Relaxed crystal structures

Sr3TiNb4O15 (Pc), relaxed in r2SCAN+rVV10:
{"group": "Pc", "cell": {"a": 3.898, "b": 12.483, "c": 12.553, "beta": 90.22}, "sites": [["Sr", "2a", 0, 0.0341, 0], ["Sr", "2a", 0.0043, 0.2482, 0.6312], ["Sr", "2a", 0.998, 0.3801, 0.3439], ["Ti", "2a", 0.4903, 0.1757, 0.429], ["Nb", "2a", 0.4789, 0.2425, 0.1359], ["Nb", "2a", 0.5058, 0.4646, 0.5635], ["Nb", "2a", 0.5071, 0.0405, 0.7249], ["Nb", "2a", 0.5105, 0.3318, 0.8505], ["O", "2a", 0.0076, 0.0425, 0.7], ["O", "2a", 0.002, 0.2433, 0.1248], ["O", "2a", 0.0079, 0.3302, 0.8252], ["O", "2a", 0.0075, 0.451, 0.5409], ["O", "2a", 0.0094, 0.1727, 0.4246], ["O", "2a", 0.5077, 0.1861, 0.7614], ["O", "2a", 0.5069, 0.0876, 0.1237], ["O", "2a", 0.5076, 0.0199, 0.3614], ["O", "2a", 0.5068, 0.4755, 0.903], ["O", "2a", 0.5092, 0.1114, 0.5619], ["O", "2a", 0.5063, 0.2524, 0.2853], ["O", "2a", 0.5071, 0.382, 0.6871], ["O", "2a", 0.5084, 0.317, 0.4823], ["O", "2a", 0.5128, 0.4046, 0.1356], ["O", "2a", 0.509, 0.2456, -0.0299]]}

SrPbTi2O6 (I4mm), relaxed in r2SCAN+rVV10:
{"group": "I4mm", "cell": {"a": 5.511, "c": 7.98}, "sites": [["Pb", "2a", 0, 0, 0.045], ["Sr", "2a", 0, 0, 0.5319], ["Ti", "4b", 0, 0.5, 0.2819], ["O", "4b", 0, 0.5, 0.0102], ["O", "8c", 0.2475, 0.2475, 0.2577]]}

BaSrTi2O6 (R3m), relaxed in r2SCAN+rVV10:
{"group": "R3m", "cell": {"a": 5.584, "c": 13.71}, "sites": [["Ba", "3a", 0, 0, 0], ["Sr", "3a", 0, 0, 0.5025], ["Ti", "3a", 0, 0, 0.2543], ["Ti", "3a", 0, 0, 0.7543], ["O", "9b", 0.4995, 0.5005, -0.0056], ["O", "9b", 0.4987, 0.5013, 0.4952]]}

Tl2SrTiS4 (I-42m), relaxed in r2SCAN+rVV10:
{"group": "I-42m", "cell": {"a": 7.566, "c": 7.27}, "sites": [["Ti", "2a", 0, 0, 0], ["Sr", "2b", 0, 0, 0.5], ["Tl", "4c", 0, 0.5, 0], ["S", "8i", 0.1728, 0.1728, 0.1814]]}

Tl2SrTiS4 (P21212), relaxed in r2SCAN+rVV10:
{"group": "P2_12_12", "cell": {"a": 7.156, "b": 7.557, "c": 7.878}, "sites": [["Tl", "2a", 0, 0, 0.1591], ["Tl", "2b", 0, 0.5, 0.7669], ["Sr", "2a", 0, 0, 0.6374], ["Ti", "2b", 0, 0.5, 0.2622], ["S", "4c", 0.1523, 0.6988, 0.4276], ["S", "4c", 0.2197, 0.3601, 0.1047]]}

Tl2SrTiSe4 (P21212), relaxed in r2SCAN+rVV10:
{"group": "P2_12_12", "cell": {"a": 7.423, "b": 7.812, "c": 8.089}, "sites": [["Tl", "2a", 0, 0, 0.1707], ["Tl", "2b", 0, 0.5, 0.7652], ["Sr", "2a", 0, 0, 0.6494], ["Ti", "2b", 0, 0.5, 0.2595], ["Se", "4c", 0.1562, 0.7022, 0.4294], ["Se", "4c", 0.2182, 0.3529, 0.0956]]}

Tl5SrTiVS8 (P2), relaxed in r2SCAN+rVV10:
{"group": "P2", "cell": {"a": 7.516, "b": 7.68, "c": 7.323, "beta": 88.82}, "sites": [["Tl", "1a", 0, 0.18, 0], ["Tl", "1d", 0.5, 0.828, 0.5], ["Tl", "1c", 0.5, 0.778, 0], ["Tl", "1b", 0, 0.2626, 0.5], ["Tl", "1d", 0.5, 0.3312, 0.5], ["Sr", "1a", 0, 0.6611, 0], ["V", "1c", 0.5, 0.271, 0], ["Ti", "1b", 0, 0.7577, 0.5], ["S", "2e", 0.6846, 0.433, 0.1463], ["S", "2e", 0.3523, 0.1069, 0.1852], ["S", "2e", 0.1938, 0.5883, 0.3415], ["S", "2e", 0.8551, 0.9144, 0.2845]]}

Tl5SrTiTaSe8 (P2), relaxed in r2SCAN+rVV10:
{"group": "P2", "cell": {"a": 7.839, "b": 7.972, "c": 7.636, "beta": 88.69}, "sites": [["Tl", "1a", 0, 0.185, 0], ["Tl", "1d", 0.5, 0.8064, 0.5], ["Tl", "1c", 0.5, 0.7713, 0], ["Tl", "1b", 0, 0.2581, 0.5], ["Tl", "1d", 0.5, 0.3217, 0.5], ["Sr", "1a", 0, 0.6759, 0], ["Ta", "1c", 0.5, 0.2662, 0], ["Ti", "1b", 0, 0.7551, 0.5], ["Se", "2e", 0.6968, 0.4392, 0.1566], ["Se", "2e", 0.3422, 0.0895, 0.1979], ["Se", "2e", 0.1934, 0.5818, 0.3357], ["Se", "2e", 0.8471, 0.9186, 0.2908]]}

Sr2Bi4Ti5O18 (Aea2), relaxed in r2SCAN+rVV10:
{"group": "Aea2", "cell": {"a": 5.463, "b": 48.124, "c": 5.484}, "sites": [["Ti", "4a", 0, 0, 0.02], ["Ti", "8b", -0.001, 0.081, 0.0268], ["Ti", "8b", -0.0011, 0.1676, 0.0267], ["Sr", "8b", -0.0026, 0.0404, 0.5223], ["Bi", "8b", -0.0026, 0.1263, 0.5753], ["Bi", "8b", 0.023, 0.2239, 0.5888], ["O", "8b", 0.2492, -0.0031, 0.2585], ["O", "8b", 0.0394, 0.0406, 0.0028], ["O", "8b", 0.2777, 0.085, 0.2222], ["O", "8b", 0.7703, 0.0769, 0.2692], ["O", "8b", 0.9416, 0.1212, -0.0188], ["O", "8b", 0.2312, 0.156, 0.2739], ["O", "8b", 0.7105, 0.1647, 0.219], ["O", "8b", 0.0561, 0.2035, 0.015], ["O", "8b", 0.2409, 0.2505, 0.3127]]}

Tl4SrPbTi2S8 (P2), relaxed in r2SCAN+rVV10:
{"group": "P2", "cell": {"a": 7.553, "b": 7.85, "c": 7.134, "beta": 88.94}, "sites": [["Tl", "1a", 0, 0.165, 0], ["Tl", "1d", 0.5, 0.8397, 0.5], ["Tl", "1c", 0.5, 0.77, 0], ["Tl", "1b", 0, 0.2427, 0.5], ["Pb", "1d", 0.5, 0.3578, 0.5], ["Sr", "1a", 0, 0.643, 0], ["Ti", "1c", 0.5, 0.2687, 0], ["Ti", "1b", 0, 0.7457, 0.5], ["S", "2e", 0.6939, 0.4351, 0.1563], ["S", "2e", 0.3564, 0.1118, 0.2209], ["S", "2e", 0.2, 0.5805, 0.3442], ["S", "2e", 0.8601, 0.902, 0.28]]}

Tl5SrTiVS8 (P21212), relaxed in r2SCAN+rVV10:
{"group": "P2_12_12", "cell": {"a": 7.332, "b": 7.499, "c": 15.337}, "sites": [["Sr", "2a", 0, 0, 0.5771], ["Tl", "2a", 0, 0, 0.3268], ["Tl", "2a", 0, 0, 0.0917], ["Tl", "2a", 0, 0, 0.8517], ["Tl", "2b", 0, 0.5, 0.6314], ["Tl", "2b", 0, 0.5, 0.1308], ["Ti", "2b", 0, 0.5, 0.3796], ["V", "2b", 0, 0.5, 0.8788], ["S", "4c", 0.1539, 0.7024, 0.4626], ["S", "4c", 0.212, 0.3611, 0.297], ["S", "4c", 0.1539, 0.6777, 0.9601], ["S", "4c", 0.1817, 0.3461, 0.7977]]}

Tl5SrTiVS8 (P21), relaxed in r2SCAN+rVV10:
{"group": "P2_1", "cell": {"a": 8.984, "b": 10.376, "c": 9.186, "beta": 90.63}, "sites": [["Sr", "2a", 1.0588, 0.962, 0.2978], ["Tl", "2a", 1.0624, 0.5472, 0.2908], ["Tl", "2a", 0.5692, 0.961, 0.216], ["Tl", "2a", 0.5685, 0.5479, 0.2039], ["Tl", "2a", 0.121, 0.2765, 0.0916], ["Tl", "2a", 0.5962, 0.2473, 0.4117], ["Ti", "2a", 0.1999, 0.2454, 0.5252], ["V", "2a", 0.719, 0.2607, 0.9719], ["S", "2a", 0.9702, 0.2435, 0.4273], ["S", "2a", 0.1775, 0.2646, 0.7712], ["S", "2a", 0.3175, 0.0614, 0.4672], ["S", "2a", 0.3248, 0.4209, 0.4557], ["S", "2a", 0.5036, 0.2635, 0.0662], ["S", "2a", 0.6996, 0.2503, 0.7374], ["S", "2a", 0.842, 0.0976, 0.054], ["S", "2a", 0.8344, 0.4368, 0.0197]]}

Tl5SrTiVS8 (P21), relaxed in r2SCAN+rVV10:
{"group": "P2_1", "cell": {"a": 10.699, "b": 9.111, "c": 8.828, "beta": 93.62}, "sites": [["Sr", "2a", 0.9601, 0.288, 0.8307], ["Tl", "2a", 0.5551, 0.2963, 0.8139], ["Tl", "2a", 0.0375, 0.72, 0.6722], ["Tl", "2a", 0.443, 0.6956, 0.6995], ["Tl", "2a", 0.2929, 0.0927, 0.8576], ["Tl", "2a", 0.7315, 0.8947, 0.6421], ["Ti", "2a", 0.2383, 0.5229, 0.9541], ["V", "2a", 0.7527, 0.4687, 0.5458], ["S", "2a", 0.2017, 0.4182, 0.7263], ["S", "2a", 0.2401, 0.7724, 0.9386], ["S", "2a", 0.0735, 0.4691, 0.0915], ["S", "2a", 0.4197, 0.451, 0.074], ["S", "2a", 0.781, 0.5619, 0.7681], ["S", "2a", 0.7687, 0.2316, 0.5668], ["S", "2a", 0.8988, 0.5435, 0.4109], ["S", "2a", 0.5747, 0.5233, 0.4369]]}

Tl5SrTiNbSe8 (P21), relaxed in r2SCAN+rVV10:
{"group": "P2_1", "cell": {"a": 11.188, "b": 9.449, "c": 9.232, "beta": 93.31}, "sites": [["Sr", "2a", 0.9627, 0.288, 0.8333], ["Tl", "2a", 0.5632, 0.295, 0.8227], ["Tl", "2a", 0.0383, 0.7231, 0.673], ["Tl", "2a", 0.4381, 0.7006, 0.7043], ["Tl", "2a", 0.299, 0.108, 0.8478], ["Tl", "2a", 0.7297, 0.8925, 0.6572], ["Ti", "2a", 0.2375, 0.5277, 0.9495], ["Nb", "2a", 0.7506, 0.4756, 0.5514], ["Se", "2a", 0.2023, 0.4221, 0.7192], ["Se", "2a", 0.2372, 0.7815, 0.9342], ["Se", "2a", 0.074, 0.4679, 0.0917], ["Se", "2a", 0.4213, 0.4555, 0.0692], ["Se", "2a", 0.7875, 0.5712, 0.7903], ["Se", "2a", 0.7699, 0.2218, 0.572], ["Se", "2a", 0.9049, 0.5558, 0.4029], ["Se", "2a", 0.5593, 0.5341, 0.4381]]}

Tl5SrTiNbSe8 (P21212), relaxed in r2SCAN+rVV10:
{"group": "P2_12_12", "cell": {"a": 7.645, "b": 7.813, "c": 15.879}, "sites": [["Sr", "2a", 0, 0, 0.5827], ["Tl", "2a", 0, 0, 0.3351], ["Tl", "2a", 0, 0, 0.1004], ["Tl", "2a", 0, 0, 0.8578], ["Tl", "2b", 0, 0.5, 0.6255], ["Tl", "2b", 0, 0.5, 0.1341], ["Ti", "2b", 0, 0.5, 0.3795], ["Nb", "2b", 0, 0.5, 0.877], ["Se", "4c", 0.1584, 0.7031, 0.4644], ["Se", "4c", 0.2091, 0.3531, 0.295], ["Se", "4c", 0.1674, 0.6876, 0.9652], ["Se", "4c", 0.191, 0.3324, 0.7889]]}

Tl5SrTiNbSe8 (Pc), relaxed in r2SCAN+rVV10:
{"group": "Pc", "cell": {"a": 11.109, "b": 9.457, "c": 9.3, "beta": 93.15}, "sites": [["Sr", "2a", 0.95, 0.0345, 0.064], ["Tl", "2a", 0.5628, 0.0546, 0.0458], ["Tl", "2a", 0.0221, 0.4705, 0.9071], ["Tl", "2a", 0.4392, 0.4572, 0.9221], ["Tl", "2a", 0.2925, 0.8489, 0.0989], ["Tl", "2a", 0.7206, 0.6396, 0.9051], ["Nb", "2a", 0.2356, 0.2672, 0.189], ["Ti", "2a", 0.7489, 0.218, 0.7881], ["Se", "2a", 0.2041, 0.165, 0.9544], ["Se", "2a", 0.2303, 0.5213, 0.1752], ["Se", "2a", 0.0758, 0.1902, 0.3342], ["Se", "2a", 0.4251, 0.2027, 0.3047], ["Se", "2a", 0.782, 0.3114, 0.0231], ["Se", "2a", 0.7599, 0.9655, 0.8084], ["Se", "2a", 0.9122, 0.2817, 0.6479], ["Se", "2a", 0.5626, 0.287, 0.6703]]}
